Relaxed structures from a DFT study of a Si dangling bond (backed by three Si) near the interface of Si2N2O on Si(001)

They can include metastable forms and reference structures, such as a clean host or a free molecule. Learned potentials proposed many of the starting structures, and made any amorphous part.

A reaction's end (H9N50O25Si161, charge +1), relaxed in r2SCAN:
245
Lattice="11.5491 0 0 0 11.5491 0 -0.0578 0.2343 28.0609" pbc="T T T"
O 7.385 7.481 0.116
N 11.32 0.228 0.164
N 3.493 3.334 0.349
Si 9.474 3.83 0.702
Si 6.534 11.487 0.663
Si 10.629 8.121 0.839
Si 1.376 0.35 0.886
Si 5.092 3.693 0.91
Si 5.909 7.632 0.859
Si 1.454 7.791 0.894
Si 9.695 0.117 0.969
Si 2.067 4.021 1.124
H 9.709 6.83 1.193
Si 1.919 9.839 2.047
Si 5.804 1.807 2.097
Si 5.958 9.646 2.087
Si 5.551 5.708 2.17
Si 9.518 2.04 2.278
Si 9.537 5.613 2.255
Si 9.752 9.737 2.29
Si 1.669 2.095 2.41
Si 1.908 5.977 2.352
Si 3.91 9.765 3.388
Si 3.802 1.918 3.483
Si 7.542 5.786 3.513
Si 7.602 1.975 3.595
Si 11.488 5.804 3.621
Si 7.761 9.604 3.575
Si 0.11 9.763 3.625
Si 11.365 2.047 3.748
Si 3.807 5.936 3.692
Si 3.827 0.053 4.891
Si 3.819 3.882 4.866
Si 7.644 3.898 4.937
Si 7.672 7.704 4.936
Si 11.52 7.791 4.937
Si 3.858 7.902 4.919
Si 7.693 11.571 4.919
Si 11.514 0.086 5.027
Si 11.462 3.949 5.057
Si 1.928 0.076 6.306
Si 5.751 0.058 6.265
Si 1.92 3.901 6.275
Si 5.712 3.932 6.272
Si 1.921 7.79 6.281
Si 5.753 7.804 6.314
Si 9.594 7.751 6.315
Si 9.574 11.596 6.34
Si 9.531 3.938 6.351
Si 5.751 2.003 7.623
Si 1.933 5.831 7.619
Si 5.726 5.842 7.649
Si 1.915 2.002 7.658
Si 9.577 1.994 7.675
Si 9.58 5.841 7.704
Si 1.893 9.703 7.665
Si 5.753 9.725 7.675
Si 9.569 9.681 7.696
Si 3.838 2.023 9.004
Si 7.651 2.009 9.021
Si 11.525 2.001 9.004
Si 0.007 5.801 8.99
Si 3.815 5.82 9.024
Si 7.642 5.836 9.038
Si 3.822 9.715 9.031
Si 11.524 9.692 9.028
Si 7.65 9.724 9.064
Si 0.001 7.723 10.328
Si 3.821 7.756 10.341
Si -0.021 0.095 10.37
Si 3.83 0.127 10.375
Si 7.656 0.122 10.414
Si -0.008 3.9 10.405
Si 3.814 3.906 10.425
Si 7.658 3.903 10.421
Si 7.64 7.767 10.367
Si 9.611 7.729 11.641
Si 9.611 0.108 11.732
Si 1.908 0.165 11.73
Si 5.717 7.726 11.716
Si 1.913 7.76 11.701
Si 5.724 0.131 11.779
Si 1.892 3.899 11.822
Si 5.732 3.883 11.799
Si 9.61 3.895 11.768
Si 9.624 9.657 12.95
Si 1.904 9.743 12.958
Si 5.695 9.679 12.991
Si 5.747 5.816 13.122
Si 1.921 5.872 13.12
Si 9.574 5.861 13.063
Si 9.656 1.983 13.182
Si 1.888 1.998 13.267
Si 5.72 2.013 13.261
Si 7.668 9.543 14.208
Si 3.772 9.701 14.341
Si -0.001 9.827 14.281
Si 11.492 5.992 14.392
Si 7.734 1.94 14.531
Si 3.851 5.802 14.514
Si 7.679 5.777 14.475
Si 3.789 1.989 14.712
Si 11.516 2.042 14.695
Si 7.663 11.369 15.594
Si 3.781 7.806 15.721
Si 7.602 7.751 15.736
Si -0.018 7.998 15.666
Si 7.825 3.889 15.908
Si 0.002 4.19 15.851
Si 3.799 11.445 15.91
Si 11.439 11.496 15.941
Si 3.809 4.005 16.09
Si 9.562 8.221 16.908
Si 5.848 10.695 16.894
Si 1.858 7.87 17.078
Si 5.653 8.181 17.063
Si 5.9 3.674 17.226
Si 9.37 11.121 17.168
Si 9.742 4.417 17.326
Si 1.8 4.647 17.326
Si 1.828 11.109 17.253
O 9.294 1.013 17.998
N 1.691 6.307 18.026
N 1.907 9.45 17.975
N 9.108 9.591 18.052
N 6.09 2.199 18.262
H 10.086 3.347 18.286
O 5.322 7.274 18.434
O 1.492 3.512 18.493
Si 9.774 6.581 18.464
N 1.933 0.665 18.598
N 6.313 4.699 18.622
Si 6.161 0.501 18.72
N 8.264 7.153 19.092
Si 1.73 2.209 19.415
Si 5.507 5.981 19.42
Si 8.856 1.466 19.481
Si 6.647 3.269 19.504
Si 8.306 8.848 19.475
N 11.025 7.049 19.644
N 4.863 11.217 19.6
Si 3.321 0.348 19.702
Si 1.119 6.56 19.678
Si 1.659 9.458 19.678
N 7.505 0.483 19.869
H 7.921 6.673 19.919
O 6.822 9.388 19.924
N 3.376 2.055 19.959
N 8.248 3.024 19.968
N 4.111 5.14 19.992
O 0.082 9.661 20.026
N 2.111 7.914 20.335
O 10.128 1.172 20.443
N 2.523 10.633 20.598
Si 4.121 3.415 20.656
Si 10.853 8.406 20.719
Si 5.517 10.011 20.738
O 5.714 3.125 20.844
N 1.34 5.318 20.782
O 6.276 6.472 20.832
N 0.813 2.49 20.938
N 9.233 8.787 20.943
Si 3.002 5.474 21.236
N 4.735 8.59 21.428
Si 7.498 0.339 21.584
Si 10.85 2.072 21.587
Si 8.438 3.272 21.682
O 10.05 3.5 21.791
Si 1.342 3.907 21.778
Si 3.083 8.13 21.799
N 3.06 3.88 21.873
N 6.033 11.132 21.982
H 7.697 4.444 22.132
Si 5.916 7.454 22.102
O -0.013 8.205 22.186
Si 2.423 10.779 22.269
N 8.718 10.98 22.335
N 8.04 1.774 22.486
N 3.062 6.582 22.514
Si 8.688 9.296 22.478
N 7.17 8.485 22.745
O 3.612 11.734 22.713
O 1.073 11.41 22.845
N 2.601 9.261 22.98
Si 5.135 0.319 23.207
N 10.756 1.425 23.213
Si 9.14 0.72 23.398
N 5.179 2.029 23.382
H 6.054 2.534 23.389
N 0.811 4.27 23.439
N 5.39 6.388 23.466
H 6.76 8.865 23.6
Si 11.113 8.09 23.746
Si 0.813 1.079 23.881
O 7.958 6.083 23.883
N 10.544 6.514 23.945
N 9.739 9.131 23.916
N 2.203 2.116 23.953
Si 3.783 5.966 23.978
Si 3.88 2.601 24.287
N 3.501 4.307 24.437
Si 11.326 5.115 24.426
Si 6.531 5.967 24.612
Si 2.219 9.37 24.634
Si 1.896 3.667 24.651
Si 9.223 5.965 24.834
N 5.4 11.345 24.807
N 0.895 8.235 24.852
N 8.519 11.57 24.899
N 9.877 4.368 25.017
H 1.826 10.71 24.958
H 5.194 10.401 25.11
O 6.556 4.461 25.216
Si 9.2 10.039 25.272
O 0.568 0.713 25.449
N 3.22 6.773 25.404
O 3.496 9.29 25.714
O 6.438 7.093 25.797
N 0.653 5.563 25.896
Si 1.528 6.993 25.87
N 4.122 2.071 25.963
Si 5.406 0.96 26.059
N 6.851 1.944 26.142
O 8.073 9.196 26.111
N 9.788 1.743 26.322
N 1.621 3.25 26.323
O 8.94 6.703 26.263
O 10.405 10.496 26.284
Si 8.251 0.98 26.356
Si 9.758 3.438 26.428
Si 10.974 0.483 26.531
Si 6.86 3.611 26.585
Si 7.703 7.708 26.606
Si 3.59 7.939 26.624
Si 2.933 2.438 27.127
Si 0.786 4.428 27.247
N 8.358 3.867 27.357
N 2.032 7.686 27.383
H 10.121 8.355 27.501
O 5.44 11.645 27.454
O 5.778 4.236 27.573
N 10.776 3.982 27.699
O 4.744 8.024 27.72
O 2.395 1.021 27.78
N 8.139 0.289 28.001

A reaction's end (H9N50O25Si161, charge +1), relaxed in r2SCAN:
245
Lattice="11.5491 0 0 0 11.5491 0 -0.0578 0.2343 28.0609" pbc="T T T"
O 7.395 7.505 0.107
N 11.312 0.225 0.171
N 3.501 3.323 0.346
Si 9.473 3.895 0.704
Si 6.528 11.494 0.665
Si 1.367 0.354 0.879
Si 5.098 3.693 0.908
Si 5.915 7.639 0.873
Si 1.694 7.771 0.948
Si 9.68 0.135 0.972
H 0.063 7.728 1.031
Si 2.076 4 1.124
Si 9.959 7.839 1.07
Si 5.808 1.812 2.102
Si 9.542 5.8 2.132
Si 5.955 9.658 2.1
Si 1.917 9.858 2.056
Si 5.577 5.706 2.176
Si 9.512 2.076 2.257
Si 9.678 9.77 2.324
Si 1.667 2.084 2.417
Si 1.944 5.926 2.388
Si 3.908 9.763 3.404
Si 3.805 1.916 3.484
Si 7.589 5.796 3.499
Si 7.608 1.994 3.597
Si 11.46 5.8 3.588
Si 7.725 9.649 3.634
Si 0.082 9.728 3.608
Si 11.351 2.046 3.738
Si 3.844 5.923 3.713
Si 3.821 0.057 4.899
Si 7.67 0.061 4.949
Si 3.829 3.871 4.88
Si 7.647 3.921 4.929
Si 7.664 7.706 4.937
Si 11.521 7.767 4.929
Si 3.858 7.897 4.928
Si 11.498 0.073 5.002
Si 11.464 3.956 5.037
Si 1.91 0.071 6.295
Si 5.735 0.074 6.288
Si 1.915 3.901 6.268
Si 5.724 3.931 6.278
Si 9.536 3.941 6.342
Si 1.916 7.787 6.281
Si 5.754 7.804 6.323
Si 9.591 7.751 6.311
Si 9.571 11.598 6.341
Si 1.906 2.001 7.65
Si 5.744 2.014 7.64
Si 1.931 5.827 7.618
Si 9.579 1.999 7.671
Si 5.723 5.841 7.654
Si 9.579 5.841 7.699
Si 1.889 9.702 7.662
Si 5.751 9.729 7.681
Si 9.569 9.68 7.693
Si 3.826 2.027 9.006
Si 7.654 2.009 9.022
Si 11.523 2.004 9.004
Si 0.004 5.802 8.989
Si 3.811 5.819 9.026
Si 7.643 5.835 9.037
Si 3.818 9.718 9.031
Si 11.523 9.693 9.027
Si 7.651 9.724 9.064
Si 0.001 7.724 10.328
Si 3.818 7.757 10.341
Si -0.022 0.096 10.369
Si 3.827 0.129 10.375
Si 7.657 0.122 10.415
Si -0.009 3.902 10.405
Si 3.807 3.907 10.428
Si 7.658 3.904 10.421
Si 7.64 7.766 10.366
Si 9.61 7.73 11.641
Si 9.611 0.108 11.733
Si 1.906 0.166 11.731
Si 5.716 7.727 11.714
Si 1.912 7.76 11.702
Si 5.723 0.132 11.777
Si 1.887 3.901 11.825
Si 5.729 3.882 11.797
Si 9.609 3.896 11.77
Si 9.624 9.657 12.95
Si 1.903 9.744 12.958
Si 5.694 9.679 12.989
Si 5.746 5.816 13.12
Si 1.919 5.874 13.122
Si 9.573 5.862 13.063
Si 9.656 1.984 13.183
Si 1.886 1.999 13.268
Si 5.719 2.013 13.26
Si 7.668 9.543 14.207
Si 3.772 9.701 14.341
Si -0.001 9.828 14.281
Si 11.491 5.993 14.394
Si 7.734 1.941 14.531
Si 3.851 5.803 14.513
Si 7.677 5.778 14.474
Si 3.788 1.989 14.712
Si 11.515 2.042 14.696
Si 7.663 11.369 15.594
Si 3.781 7.807 15.72
Si 7.602 7.751 15.736
Si -0.018 7.999 15.667
Si 7.825 3.89 15.907
Si 0.002 4.19 15.851
Si 3.799 11.446 15.91
Si 11.438 11.496 15.941
Si 3.808 4.005 16.089
Si 9.563 8.222 16.909
Si 5.849 10.694 16.892
Si 1.858 7.87 17.078
Si 5.654 8.181 17.062
Si 5.9 3.674 17.224
Si 9.37 11.12 17.167
Si 9.742 4.418 17.326
Si 1.801 4.646 17.326
Si 1.828 11.11 17.253
O 9.295 1.013 17.998
N 1.691 6.307 18.025
N 1.907 9.45 17.976
N 9.11 9.59 18.054
N 6.091 2.198 18.261
H 10.085 3.348 18.287
O 5.323 7.275 18.434
O 1.493 3.513 18.494
Si 9.775 6.581 18.464
N 1.934 0.666 18.598
N 6.314 4.698 18.621
Si 6.162 0.5 18.719
N 8.266 7.153 19.093
Si 1.731 2.21 19.416
Si 5.508 5.981 19.418
Si 8.857 1.465 19.48
Si 6.648 3.269 19.503
Si 8.308 8.848 19.477
N 11.027 7.049 19.646
N 4.864 11.216 19.599
Si 3.322 0.348 19.7
Si 1.12 6.559 19.676
Si 1.66 9.458 19.679
N 7.507 0.482 19.869
H 7.924 6.672 19.92
O 6.825 9.387 19.926
N 3.377 2.055 19.96
N 8.248 3.023 19.967
N 4.112 5.14 19.992
O 0.084 9.66 20.031
N 2.114 7.913 20.335
O 10.129 1.173 20.443
N 2.525 10.634 20.597
Si 4.123 3.415 20.657
Si 10.856 8.404 20.723
Si 5.518 10.011 20.736
O 5.715 3.125 20.844
N 1.34 5.318 20.782
O 6.279 6.471 20.829
N 0.814 2.491 20.94
N 9.236 8.785 20.946
Si 3.002 5.474 21.235
N 4.737 8.589 21.428
Si 7.499 0.337 21.583
Si 10.851 2.072 21.587
Si 8.438 3.271 21.68
O 10.05 3.5 21.791
Si 1.342 3.909 21.78
Si 3.085 8.129 21.797
N 3.06 3.88 21.873
N 6.034 11.131 21.981
H 7.697 4.442 22.13
Si 5.919 7.454 22.098
O -0.009 8.203 22.191
Si 2.423 10.78 22.267
N 8.718 10.979 22.336
N 8.041 1.773 22.485
N 3.06 6.581 22.514
Si 8.692 9.295 22.479
N 7.171 8.485 22.746
O 3.613 11.729 22.722
O 1.072 11.406 22.847
N 2.6 9.26 22.975
Si 5.138 0.318 23.207
N 10.755 1.425 23.213
Si 9.14 0.721 23.398
N 5.177 2.028 23.377
H 6.052 2.533 23.39
N 0.815 4.275 23.443
N 5.391 6.383 23.459
H 6.753 8.878 23.59
Si 11.119 8.091 23.752
Si 0.808 1.073 23.885
O 7.957 6.075 23.873
N 9.746 9.133 23.918
N 2.198 2.111 23.955
Si 3.786 5.957 23.971
N 10.55 6.516 23.951
Si 3.879 2.596 24.284
N 3.502 4.302 24.435
Si 11.334 5.119 24.436
Si 6.531 5.96 24.603
Si 2.229 9.372 24.629
Si 1.896 3.662 24.651
Si 9.223 5.956 24.824
N 5.413 11.348 24.806
N 0.908 8.235 24.86
N 8.525 11.574 24.901
N 9.886 4.366 25.02
H 1.844 10.712 24.964
H 5.219 10.402 25.109
O 6.553 4.457 25.21
Si 9.199 10.039 25.272
O 0.555 0.695 25.449
N 3.233 6.765 25.405
O 3.52 9.286 25.695
O 6.424 7.085 25.794
N 0.662 5.571 25.906
Si 1.543 6.994 25.876
N 4.12 2.065 25.959
Si 5.409 0.963 26.06
N 6.851 1.949 26.142
O 8.053 9.197 26.087
O 8.924 6.701 26.245
N 9.788 1.742 26.331
N 1.621 3.249 26.324
O 10.392 10.48 26.303
Si 8.25 0.984 26.357
Si 9.761 3.438 26.438
Si 10.965 0.47 26.538
Si 6.866 3.617 26.584
Si 7.693 7.71 26.584
Si 3.625 7.939 26.602
Si 2.933 2.433 27.124
Si 0.789 4.427 27.253
N 8.361 3.883 27.352
N 2.064 7.697 27.388
O 5.435 11.649 27.455
O 5.778 4.24 27.569
N 10.779 3.99 27.701
O 4.758 8.037 27.721
H 9.922 8.222 27.67
O 2.387 1.018 27.774
N 8.13 0.29 27.998

A reaction's end (H9N50O25Si161, charge +1), relaxed in r2SCAN:
245
Lattice="11.5491 0 0 0 11.5491 0 -0.0578 0.2343 28.0609" pbc="T T T"
O 7.377 7.472 0.101
N 11.313 0.244 0.177
N 3.501 3.329 0.352
Si 9.489 3.935 0.702
Si 6.533 11.504 0.672
Si 1.375 0.351 0.889
Si 5.099 3.701 0.912
Si 5.907 7.628 0.856
Si 10.619 7.581 0.872
Si 1.467 7.762 0.91
Si 9.687 0.224 0.966
Si 2.077 4.019 1.129
H 9.739 8.923 1.147
Si 1.911 9.823 2.027
Si 5.809 1.819 2.104
Si 9.621 5.846 2.125
Si 5.947 9.653 2.078
Si 5.581 5.713 2.177
Si 9.519 2.136 2.275
Si 1.675 2.092 2.414
Si 1.943 5.961 2.376
Si 9.698 9.933 2.423
Si 3.899 9.757 3.385
Si 3.808 1.92 3.487
Si 7.62 5.827 3.46
Si 7.609 2.009 3.596
Si 11.493 5.758 3.612
Si 7.703 9.637 3.623
Si 0.127 9.703 3.614
Si 11.366 2.044 3.744
Si 3.841 5.926 3.703
Si 3.822 0.049 4.885
Si 7.679 0.068 4.94
Si 3.836 3.878 4.876
Si 7.668 3.948 4.911
Si 7.674 7.702 4.937
Si 11.527 7.74 4.935
Si 3.865 7.896 4.921
Si 11.493 0.065 5.001
Si 11.483 3.936 5.068
Si 1.915 0.062 6.29
Si 5.736 0.07 6.276
Si 1.935 3.892 6.282
Si 5.739 3.943 6.262
Si 9.541 3.938 6.345
Si 9.599 7.75 6.313
Si 1.926 7.783 6.281
Si 5.758 7.805 6.317
Si 9.571 11.594 6.343
Si 5.755 2.018 7.623
Si 1.938 5.824 7.621
Si 1.915 1.99 7.652
Si 9.58 1.997 7.673
Si 5.73 5.844 7.651
Si 9.584 5.838 7.701
Si 1.894 9.697 7.661
Si 5.758 9.728 7.676
Si 9.572 9.677 7.696
Si 3.839 2.021 8.999
Si 7.655 2.005 9.021
Si 11.528 2.001 9.002
Si 0.01 5.801 8.99
Si 3.818 5.819 9.025
Si 7.646 5.834 9.037
Si 3.824 9.716 9.028
Si 11.528 9.691 9.028
Si 7.654 9.722 9.065
Si 0.004 7.722 10.328
Si 3.823 7.756 10.34
Si -0.019 0.095 10.369
Si 3.835 0.127 10.373
Si 7.659 0.12 10.416
Si -0.006 3.899 10.404
Si 3.812 3.903 10.423
Si 7.66 3.901 10.419
Si 7.642 7.764 10.367
Si 9.613 7.728 11.641
Si 9.614 0.107 11.733
Si 1.912 0.166 11.728
Si 5.719 7.725 11.716
Si 1.915 7.76 11.701
Si 5.727 0.128 11.779
Si 1.891 3.899 11.822
Si 5.732 3.879 11.796
Si 9.611 3.893 11.768
Si 1.906 9.744 12.957
Si 5.696 9.677 12.992
Si 9.626 9.656 12.95
Si 5.747 5.813 13.12
Si 1.922 5.872 13.12
Si 9.575 5.859 13.062
Si 9.658 1.982 13.182
Si 1.889 1.997 13.267
Si 5.721 2.011 13.261
Si 7.67 9.542 14.208
Si 3.773 9.7 14.341
Si 0 9.827 14.281
Si 11.492 5.992 14.392
Si 7.735 1.939 14.531
Si 3.852 5.801 14.513
Si 7.679 5.775 14.473
Si 3.789 1.988 14.712
Si 11.517 2.041 14.695
Si 7.663 11.367 15.595
Si 7.602 7.749 15.735
Si 3.78 7.805 15.72
Si -0.019 7.998 15.667
Si 7.825 3.888 15.907
Si 0.002 4.19 15.851
Si 3.799 11.444 15.911
Si 11.439 11.495 15.941
Si 3.808 4.004 16.09
Si 9.561 8.22 16.909
Si 5.849 10.692 16.894
Si 1.857 7.869 17.08
Si 5.653 8.178 17.062
Si 5.899 3.671 17.226
Si 9.37 11.119 17.169
Si 9.741 4.417 17.326
Si 1.799 4.646 17.327
Si 1.827 11.108 17.254
O 9.294 1.01 18.001
N 1.689 6.306 18.026
N 1.906 9.449 17.977
N 9.107 9.589 18.054
N 6.09 2.196 18.262
H 10.084 3.346 18.287
O 5.32 7.27 18.431
O 1.491 3.51 18.493
Si 9.773 6.58 18.464
N 1.932 0.664 18.599
N 6.312 4.695 18.622
Si 6.161 0.498 18.721
N 8.263 7.153 19.091
Si 1.729 2.207 19.416
Si 5.505 5.979 19.419
Si 8.855 1.461 19.483
Si 6.646 3.267 19.505
Si 8.303 8.847 19.477
N 11.023 7.048 19.645
N 4.861 11.215 19.6
Si 3.32 0.346 19.703
Si 1.116 6.559 19.678
Si 1.657 9.458 19.68
N 7.505 0.478 19.872
H 7.919 6.671 19.917
O 6.819 9.386 19.925
N 3.374 2.054 19.96
N 8.246 3.019 19.968
N 4.11 5.138 19.993
O 0.079 9.66 20.029
N 2.108 7.913 20.336
O 10.126 1.168 20.448
N 2.523 10.633 20.601
Si 4.12 3.414 20.657
Si 10.85 8.405 20.72
Si 5.513 10.01 20.738
O 5.712 3.122 20.844
N 1.338 5.315 20.78
O 6.276 6.473 20.827
N 0.81 2.488 20.939
N 9.23 8.786 20.947
Si 2.999 5.473 21.236
N 4.73 8.589 21.427
Si 7.496 0.335 21.587
Si 10.848 2.069 21.59
Si 8.435 3.268 21.683
O 10.047 3.497 21.792
Si 1.34 3.905 21.778
Si 3.078 8.128 21.8
N 3.058 3.878 21.873
N 6.029 11.131 21.983
H 7.692 4.438 22.128
Si 5.912 7.453 22.097
O -0.017 8.202 22.188
Si 2.421 10.778 22.272
N 8.713 10.976 22.342
N 8.038 1.77 22.489
N 3.051 6.581 22.514
Si 8.685 9.293 22.483
N 7.164 8.484 22.746
O 3.61 11.727 22.728
O 1.071 11.412 22.845
N 2.595 9.259 22.98
Si 5.135 0.318 23.211
N 10.753 1.423 23.216
Si 9.139 0.718 23.403
N 5.176 2.029 23.381
H 6.05 2.536 23.386
N 0.81 4.267 23.439
N 5.381 6.382 23.453
H 6.746 8.873 23.593
Si 11.108 8.082 23.747
Si 0.81 1.077 23.886
O 7.946 6.066 23.85
N 10.538 6.506 23.939
N 9.738 9.128 23.922
N 2.2 2.114 23.958
Si 3.777 5.965 23.976
Si 3.877 2.601 24.288
N 3.498 4.307 24.437
Si 11.324 5.11 24.426
Si 6.526 5.972 24.597
Si 2.211 9.367 24.634
Si 1.894 3.667 24.654
Si 9.208 5.944 24.806
N 5.413 11.351 24.811
N 0.89 8.228 24.851
N 8.53 11.569 24.911
N 9.876 4.356 25.012
H 1.813 10.705 24.957
H 5.214 10.407 25.119
O 6.554 4.474 25.221
Si 9.21 10.034 25.284
N 3.22 6.775 25.402
O 0.56 0.708 25.453
O 3.486 9.292 25.717
O 6.422 7.118 25.765
N 0.658 5.558 25.889
Si 1.528 6.991 25.869
N 4.124 2.072 25.963
Si 5.415 0.972 26.059
N 6.859 1.959 26.142
O 8.089 9.193 26.13
O 8.898 6.675 26.229
N 9.79 1.745 26.34
N 1.626 3.247 26.328
O 10.409 10.483 26.307
Si 8.253 0.987 26.358
Si 9.761 3.442 26.44
Si 10.971 0.475 26.54
Si 6.87 3.628 26.59
Si 7.689 7.703 26.59
Si 3.587 7.94 26.623
Si 2.938 2.436 27.131
Si 0.796 4.43 27.248
N 8.366 3.892 27.362
N 2.03 7.677 27.386
H 10.198 7.927 27.507
O 5.448 11.659 27.456
O 5.781 4.244 27.574
N 10.785 3.996 27.696
O 4.74 8.031 27.721
O 2.394 1.018 27.782
N 8.139 0.308 28.012

A reaction's end (H9N50O25Si161, charge +1), relaxed in r2SCAN:
245
Lattice="11.5491 0 0 0 11.5491 0 -0.0578 0.2343 28.0609" pbc="T T T"
O 7.312 7.278 0.072
N 11.327 0.256 0.17
H 8.21 9.628 0.184
N 3.502 3.336 0.345
Si 9.49 3.893 0.697
H 8.239 9.063 0.663
Si 6.526 11.531 0.691
Si 1.385 0.351 0.887
Si 5.098 3.704 0.911
Si 5.883 7.584 0.854
Si 1.45 7.77 0.897
Si 9.72 0.16 0.992
Si 2.077 4.022 1.123
Si 10.576 7.775 1.319
Si 1.923 9.824 2.035
Si 5.807 1.833 2.116
Si 9.552 5.833 2.095
Si 5.981 9.638 2.068
Si 5.558 5.699 2.201
Si 9.521 2.092 2.279
Si 9.782 9.729 2.322
Si 1.678 2.098 2.413
Si 1.944 5.975 2.357
Si 3.927 9.757 3.371
Si 3.805 1.928 3.494
Si 7.603 5.822 3.479
Si 7.613 2.003 3.604
Si 11.482 5.845 3.586
Si 7.772 9.635 3.586
Si 11.369 2.071 3.745
Si 3.823 5.933 3.716
Si 0.15 9.761 3.65
Si 3.833 0.048 4.881
Si 7.692 0.048 4.924
Si 3.826 3.885 4.883
Si 7.656 3.941 4.919
Si 7.681 7.72 4.928
Si 3.869 7.909 4.923
Si 11.518 0.11 5.026
Si 11.459 3.979 5.044
Si -0.001 7.795 4.957
Si 1.935 0.082 6.302
Si 5.751 0.07 6.265
Si 9.578 0.056 6.339
Si 1.917 3.922 6.271
Si 5.73 3.947 6.268
Si 9.534 3.959 6.343
Si 1.941 7.797 6.298
Si 5.767 7.814 6.313
Si 9.602 7.763 6.312
Si 5.756 2.017 7.619
Si 1.943 5.838 7.629
Si 5.734 5.853 7.649
Si 1.911 2.013 7.651
Si 9.586 2.008 7.667
Si 9.586 5.855 7.703
Si 1.901 9.714 7.67
Si 5.761 9.736 7.674
Si 9.577 9.69 7.695
Si 3.84 2.038 8.998
Si 7.657 2.018 9.015
Si 11.528 2.011 9.003
Si 0.012 5.811 8.992
Si 3.826 5.825 9.029
Si 7.649 5.844 9.038
Si -0.019 9.701 9.03
Si 3.831 9.726 9.032
Si 7.657 9.732 9.063
Si 0.005 7.732 10.33
Si 3.825 7.764 10.342
Si -0.018 0.103 10.37
Si 3.834 0.14 10.371
Si 7.662 0.13 10.411
Si -0.004 3.908 10.405
Si 3.819 3.912 10.428
Si 7.663 3.91 10.418
Si 7.644 7.775 10.366
Si 9.614 7.735 11.642
Si 9.614 0.114 11.732
Si 1.912 0.173 11.728
Si 5.722 7.732 11.716
Si 1.917 7.766 11.702
Si 5.728 0.14 11.775
Si 1.894 3.906 11.822
Si 5.737 3.885 11.799
Si 9.613 3.899 11.768
Si 9.626 9.662 12.949
Si 5.697 9.686 12.988
Si 1.907 9.75 12.957
Si 5.75 5.82 13.121
Si 1.923 5.878 13.121
Si 9.575 5.865 13.062
Si 9.659 1.988 13.182
Si 1.891 2.003 13.267
Si 5.724 2.016 13.263
Si 7.67 9.548 14.207
Si 3.775 9.705 14.34
Si 0 9.831 14.28
Si 11.493 5.995 14.392
Si 7.738 1.942 14.533
Si 3.854 5.803 14.514
Si 7.68 5.779 14.474
Si 3.791 1.99 14.713
Si 11.518 2.044 14.695
Si 7.663 11.371 15.597
Si 3.78 7.808 15.718
Si 7.602 7.753 15.734
Si -0.019 8.001 15.665
Si 7.826 3.89 15.908
Si 0.002 4.192 15.851
Si 3.8 11.446 15.912
Si 11.439 11.497 15.941
Si 3.81 4.005 16.091
Si 9.561 8.223 16.908
Si 5.849 10.692 16.895
Si 1.857 7.868 17.078
Si 5.653 8.178 17.06
Si 5.901 3.667 17.227
Si 9.37 11.12 17.171
Si 9.741 4.418 17.326
Si 1.799 4.644 17.326
Si 1.827 11.107 17.252
O 9.293 1.01 18.005
N 1.688 6.305 18.025
N 1.907 9.447 17.974
N 9.107 9.59 18.054
N 6.092 2.192 18.264
H 10.081 3.348 18.288
O 5.319 7.266 18.426
O 1.491 3.507 18.491
Si 9.772 6.581 18.462
N 1.93 0.659 18.599
N 6.314 4.691 18.622
Si 6.161 0.494 18.724
N 8.262 7.154 19.087
Si 1.727 2.203 19.413
Si 5.504 5.974 19.415
Si 8.854 1.456 19.489
Si 6.647 3.264 19.507
Si 8.301 8.847 19.476
N 11.02 7.048 19.646
N 4.86 11.211 19.6
Si 3.319 0.343 19.702
Si 1.113 6.556 19.677
Si 1.655 9.456 19.677
N 7.503 0.473 19.877
H 7.915 6.67 19.91
O 6.816 9.381 19.926
N 3.373 2.05 19.957
N 8.246 3.014 19.975
N 4.108 5.134 19.991
O 0.077 9.66 20.021
N 2.104 7.91 20.335
O 10.122 1.158 20.453
N 2.523 10.628 20.598
Si 4.119 3.409 20.656
Si 10.847 8.408 20.717
Si 5.511 10.004 20.739
O 5.711 3.119 20.845
N 1.335 5.31 20.777
O 6.279 6.467 20.82
N 0.806 2.481 20.935
N 9.227 8.786 20.946
Si 2.996 5.467 21.235
N 4.728 8.58 21.423
Si 7.493 0.328 21.592
Si 10.847 2.06 21.594
Si 8.433 3.259 21.69
O 10.046 3.487 21.799
Si 1.338 3.898 21.772
Si 3.076 8.122 21.798
N 3.055 3.872 21.871
N 6.026 11.122 21.986
H 7.691 4.43 22.136
Si 5.91 7.442 22.091
O -0.021 8.217 22.187
Si 2.42 10.773 22.269
N 8.708 10.968 22.35
N 8.036 1.762 22.496
N 3.046 6.575 22.513
Si 8.68 9.284 22.486
N 7.163 8.466 22.746
O 3.608 11.723 22.724
O 1.067 11.404 22.837
N 2.599 9.253 22.978
Si 5.131 0.311 23.213
N 10.75 1.412 23.221
Si 9.134 0.707 23.413
N 5.171 2.022 23.38
H 6.047 2.526 23.396
N 0.807 4.251 23.43
N 5.381 6.356 23.436
H 6.76 8.825 23.613
Si 11.104 8.085 23.744
Si 0.806 1.062 23.887
O 7.962 6.058 23.867
N 10.547 6.503 23.928
N 9.726 9.118 23.932
N 2.195 2.102 23.964
Si 3.774 5.956 23.973
Si 3.874 2.594 24.289
N 3.492 4.3 24.436
Si 11.325 5.102 24.411
Si 6.527 5.94 24.576
Si 2.213 9.365 24.63
Si 1.888 3.658 24.654
Si 9.228 5.956 24.822
N 0.885 8.233 24.847
N 5.406 11.345 24.814
H 1.83 10.708 24.944
N 8.519 11.557 24.921
N 9.878 4.36 25.011
H 5.216 10.4 25.121
O 6.549 4.447 25.207
Si 9.185 10.017 25.296
O 0.552 0.667 25.448
N 3.211 6.772 25.397
O 6.425 7.084 25.738
O 3.48 9.287 25.721
N 0.662 5.544 25.874
Si 1.515 6.986 25.857
N 4.127 2.071 25.964
Si 5.415 0.967 26.061
N 6.858 1.952 26.139
O 8.047 9.163 26.12
O 8.961 6.716 26.245
N 9.797 1.741 26.313
N 1.622 3.236 26.328
O 10.37 10.47 26.341
Si 8.257 0.993 26.365
Si 9.766 3.436 26.43
Si 10.964 0.464 26.541
Si 6.869 3.619 26.586
Si 7.678 7.658 26.583
Si 3.566 7.934 26.624
Si 2.94 2.435 27.13
Si 0.794 4.425 27.243
N 8.369 3.881 27.352
N 1.997 7.679 27.375
O 5.456 11.664 27.463
O 5.789 4.244 27.577
N 10.787 3.982 27.693
O 4.713 8.012 27.725
O 2.41 1.017 27.786
N 8.148 0.366 28.037
